Relaxed crystal structures

TiN (Pm-3m), relaxed in r2SCAN:
{"group": "Pm-3m", "cell": {"a": 4.118}, "sites": [["Ti", "3c", 0, 0.5, 0.5], ["N", "3d", 0.5, 0, 0]]}

Ti3TcN (Pm-3m), relaxed in r2SCAN:
{"group": "Pm-3m", "cell": {"a": 4.089}, "sites": [["Ti", "3c", 0, 0.5, 0.5], ["Tc", "1a", 0, 0, 0], ["N", "1b", 0.5, 0.5, 0.5]]}
